Relaxed crystal structures

CuCoBr4 (I-4), relaxed in r2SCAN:
{"group": "I-4", "cell": {"a": 6.482, "c": 8.55}, "sites": [["Cu", "2a", 0, 0, 0], ["Co", "2c", 0, 0.5, 0.25], ["Br", "8g", 0.2146, 0.2654, 0.1095]]}

CuCoBr4 (P2/m), relaxed in r2SCAN:
{"group": "P2/m", "cell": {"a": 6.741, "b": 3.609, "c": 6.358, "beta": 95.48}, "sites": [["Cu", "1a", 0, 0, 0], ["Co", "1e", 0.5, 0.5, 0], ["Br", "2n", 0.1723, 0.5, 0.2124], ["Br", "2m", 0.34, 0, 0.7604]]}

NiVF6 (R-3), relaxed in r2SCAN:
{"group": "R-3", "cell": {"a": 4.956, "c": 13.381}, "sites": [["Ni", "3a", 0, 0, 0], ["V", "3b", 0, 0, 0.5], ["F", "18f", 0.0147, 0.3836, 0.2474]]}

CuMnBr4 (I-4), relaxed in r2SCAN:
{"group": "I-4", "cell": {"a": 6.735, "c": 8.361}, "sites": [["Cu", "2a", 0, 0, 0], ["Mn", "2c", 0, 0.5, 0.25], ["Br", "8g", 0.2114, 0.2548, 0.1052]]}
